Relaxed structures: Fm-3m Ca(110) on Pnma YScO3(001)

2 cells of Ca(110) on 1 of YScO3(001), with [001] along [100]; the film is strained by +2.9% and +0.4% in the plane and −0.8% along its normal. The learned potential PET-MAD placed the film on the substrate, for up to three pairs of terminations. DFT then relaxed up to 6 Å on each side of the interface, with the rest of the substrate held and the rest of the film rigid, and the same atoms of each slab alone.

The interface (Ca12O42Sc14Y14), relaxed in r2SCAN+rVV10:
82
Lattice="5.7148 0 0 0 7.8883 0 0 0 43.2" pbc="T T F"
O 2.092 0.181 7.447
O 2.09 3.762 7.443
O 0.326 5.915 7.712
Y 3.076 1.974 8.184
Sc 0.224 3.983 8.228
Y 2.609 5.918 8.215
Sc 0.224 7.848 8.233
O 5.346 1.972 8.479
O 4.062 4.486 9.3
O 4.067 7.343 9.302
O 1.082 4.363 9.99
O 1.086 7.458 9.99
O 2.532 1.971 10.258
Y 5.357 5.912 10.769
Sc 2.9 3.961 10.935
Sc 2.902 7.87 10.936
Y 0.382 1.973 11.045
O 3.196 5.916 11.636
O 4.611 0.572 11.975
O 4.612 3.376 11.974
O 1.756 0.532 12.607
O 1.756 3.413 12.607
O 0.326 5.916 12.931
Y 3.221 1.972 13.53
Sc 0 0 13.633
Sc 0 3.944 13.633
Y 2.494 5.916 13.735
O 5.389 1.972 14.335
O 3.959 4.476 14.658
O 3.959 7.357 14.658
O 1.102 4.476 15.316
O 1.102 7.357 15.316
O 2.531 1.972 15.639
Y 5.351 5.916 16.239
Sc 2.857 0 16.341
Sc 2.857 3.944 16.341
Y 0.364 1.972 16.444
O 3.183 5.916 17.043
O 4.613 0.532 17.366
O 4.613 3.413 17.366
O 1.756 0.532 18.024
O 1.756 3.413 18.024
O 0.326 5.916 18.348
Y 3.221 1.972 18.947
Sc 0 0 19.05
Sc 0 3.944 19.05
Y 2.494 5.916 19.152
O 5.389 1.972 19.752
O 3.959 4.476 20.075
O 3.959 7.357 20.075
O 1.125 4.484 20.72
O 1.125 7.348 20.72
O 2.536 1.972 21.073
Y 5.347 5.916 21.673
Sc 2.862 0.007 21.758
Y 0.369 1.973 21.842
Sc 2.861 3.937 21.758
O 3.167 5.916 22.453
O 4.722 0.359 22.632
O 4.721 3.584 22.632
O 1.751 0.511 23.48
O 1.748 3.43 23.477
O 0.307 5.916 23.968
Sc 5.604 0.026 24.392
Sc 5.603 3.918 24.392
Y 2.95 1.973 24.648
Y 2.581 5.92 24.562
O 5.198 1.972 24.928
O 3.917 4.41 25.596
O 3.919 7.422 25.599
Ca 5.315 5.917 26.811
Ca 5.691 1.971 27.096
Ca 2.765 3.965 27.655
Ca 2.765 7.868 27.66
Ca 5.531 3.99 30.254
Ca 5.531 7.844 30.257
Ca 2.662 1.972 31.989
Ca 2.662 5.917 31.989
Ca 5.518 3.941 33.914
Ca 5.518 7.885 33.914
Ca 2.66 1.966 35.758
Ca 2.66 5.91 35.758

The strained slab of Fm-3m Ca(110) alone (Ca12), relaxed in r2SCAN+rVV10:
12
Lattice="5.7148 0 0 0 7.8883 0 0 0 23.04" pbc="T T F"
Ca 5.555 0.007 6.79
Ca 5.556 3.952 6.787
Ca 2.696 1.979 8.617
Ca 2.696 5.924 8.616
Ca 5.552 0.004 10.533
Ca 5.552 3.948 10.53
Ca 2.694 1.975 12.483
Ca 2.694 5.919 12.483
Ca 5.55 -0.001 14.409
Ca 5.55 3.943 14.409
Ca 2.693 1.969 16.253
Ca 2.693 5.913 16.253
